Relaxed structures from a DFT study of SiH3(NMe2) adsorbed on a free monolayer of MoS2

They can include metastable forms and reference structures, such as a clean host or a free molecule. Learned potentials proposed many of the starting structures, and made any amorphous part.

A slab (C2H9Mo16NS32Si), relaxed in r2SCAN+rVV10 with the first atom held:
61
Lattice="12.6927 0 0 -6.3464 10.9922 0 0 0 24" pbc="T T F"
S 1.587 0.916 5
S 4.762 0.916 5
S 7.934 0.917 5.002
S 11.106 0.918 5
S -0.001 3.663 5
S 3.174 3.663 4.998
S 6.349 3.663 5.001
S 9.52 3.664 5.003
S -1.586 6.411 5.002
S 1.585 6.411 4.995
S 4.762 6.411 4.995
S 7.935 6.411 5.001
S -3.172 9.159 5
S 0.001 9.16 4.999
S 3.173 9.162 4.995
S 6.348 9.16 4.998
Mo 3.173 7.329 6.548
Mo 0.001 1.832 6.556
Mo 3.174 1.832 6.555
Mo 6.347 1.831 6.557
Mo 9.52 1.832 6.558
Mo -1.586 4.58 6.558
Mo 1.587 4.58 6.551
Mo 4.76 4.58 6.553
Mo 7.934 4.58 6.558
Mo -3.172 7.328 6.557
Mo 0.002 7.327 6.554
Mo 6.347 7.328 6.553
Mo -4.758 10.076 6.554
Mo -1.586 10.076 6.554
Mo 1.589 10.075 6.554
Mo 4.76 10.076 6.551
S 1.588 0.915 8.111
S 4.76 0.915 8.111
S 7.934 0.913 8.113
S 11.107 0.913 8.111
S 0.003 3.665 8.111
S 3.173 3.665 8.109
S 6.345 3.665 8.112
S 9.52 3.664 8.113
S -1.583 6.413 8.113
S 1.592 6.412 8.106
S 4.756 6.414 8.103
S 7.932 6.413 8.112
S -3.172 9.161 8.111
S 0.001 9.16 8.108
S 3.176 9.156 8.106
S 6.346 9.16 8.109
H 4.005 5.453 10.788
H 5.222 7.55 10.784
H 0.562 7.433 10.942
H 1.788 9.554 10.931
H 2.267 5.446 11.113
N 3.159 7.346 11.114
H 4.366 9.065 11.099
C 3.213 5.919 11.385
C 4.426 8.011 11.379
Si 1.706 8.19 11.509
H 3.42 5.696 12.443
H 4.724 7.949 12.437
H 1.475 8.331 12.98

A slab (C2H9Mo16NS32Si), relaxed in r2SCAN+rVV10 with the first atom held:
61
Lattice="12.6927 0 0 -6.3464 10.9922 0 0 0 24" pbc="T T F"
S 1.587 0.916 5
S 4.76 0.917 4.999
S 7.933 0.916 4.999
S 11.108 0.916 4.999
S 0.002 3.663 5
S 3.174 3.664 5.002
S 6.345 3.663 4.999
S 9.52 3.663 4.997
S -1.585 6.411 4.994
S 1.589 6.41 5
S 4.76 6.411 5
S 7.932 6.411 4.994
S -3.173 9.161 4.993
S 0.002 9.16 4.996
S 3.174 9.158 4.999
S 6.347 9.159 4.998
Mo -3.174 7.328 6.547
Mo -1.586 10.075 6.55
Mo 0.001 1.831 6.556
Mo 3.173 1.831 6.556
Mo 6.347 1.831 6.555
Mo 9.52 1.831 6.554
Mo -1.586 4.58 6.552
Mo 1.587 4.58 6.557
Mo 4.761 4.58 6.556
Mo 7.934 4.58 6.551
Mo 0 7.328 6.551
Mo 3.174 7.328 6.556
Mo 6.348 7.327 6.553
Mo -4.758 10.075 6.553
Mo 1.588 10.076 6.553
Mo 4.76 10.076 6.553
S 1.588 0.913 8.112
S 4.76 0.913 8.11
S 7.934 0.915 8.109
S 11.106 0.915 8.11
S -0.002 3.665 8.111
S 3.174 3.663 8.112
S 6.349 3.665 8.11
S 9.52 3.664 8.108
S -1.59 6.414 8.102
S 1.585 6.413 8.111
S 4.763 6.412 8.112
S 7.939 6.412 8.105
S -3.17 9.155 8.104
S 0 9.16 8.107
S 3.174 9.161 8.11
S 6.347 9.16 8.107
H -2.326 5.472 10.797
H -1.121 7.576 10.779
H 6.914 7.439 10.939
H -4.561 9.563 10.925
H 8.629 5.457 11.122
N -3.181 7.362 11.115
H -1.984 9.087 11.094
C -3.12 5.936 11.393
C -1.918 8.034 11.376
Si -4.639 8.2 11.507
H -1.617 7.976 12.433
H -2.912 5.718 12.451
H 7.82 8.344 12.977

A slab (C2H9Mo16NS32Si), relaxed in r2SCAN+rVV10 with the first atom held:
61
Lattice="12.6927 0 0 -6.3464 10.9922 0 0 0 24" pbc="T T F"
S 1.587 0.916 5
S 4.76 0.917 5
S 7.933 0.918 5
S 11.106 0.917 5
S -0.001 3.666 4.999
S 3.174 3.664 4.999
S 6.347 3.665 5
S 9.521 3.666 5.001
S -1.587 6.412 4.998
S 1.586 6.413 4.997
S 4.761 6.412 4.999
S 7.933 6.413 5
S -3.173 9.162 5
S 0 9.162 4.999
S 3.174 9.162 4.999
S 6.347 9.161 5.001
Mo 0 1.833 6.553
Mo 3.174 1.833 6.555
Mo 6.347 1.833 6.556
Mo 9.52 1.833 6.555
Mo -1.585 4.582 6.558
Mo 1.587 4.58 6.553
Mo 4.76 4.581 6.555
Mo 7.933 4.581 6.555
Mo -3.172 7.329 6.553
Mo -0.001 7.329 6.553
Mo 3.173 7.329 6.551
Mo 6.347 7.329 6.556
Mo -4.76 10.077 6.556
Mo -1.586 10.078 6.555
Mo 1.587 10.077 6.555
Mo 4.76 10.077 6.556
S 1.586 0.918 8.111
S 4.76 0.917 8.111
S 7.934 0.917 8.111
S 11.107 0.918 8.111
S 0.004 3.665 8.11
S 3.174 3.665 8.11
S 6.347 3.665 8.111
S 9.518 3.664 8.11
S -1.585 6.416 8.109
S 1.586 6.412 8.104
S 4.758 6.413 8.11
S 7.934 6.413 8.111
S -3.172 9.16 8.111
S 0 9.162 8.11
S 3.172 9.159 8.11
S 6.346 9.161 8.111
H 2.05 5.289 10.755
H 0.838 7.387 10.752
H -1.382 3.29 10.955
H -2.608 5.412 10.954
H 1.195 3.778 11.092
N -0.009 5.498 11.097
H -0.899 7.4 11.086
C 1.258 4.835 11.36
C 0.048 6.928 11.357
Si -1.459 4.66 11.518
H 1.563 4.907 12.415
H 0.261 7.159 12.412
H -1.673 4.537 12.992
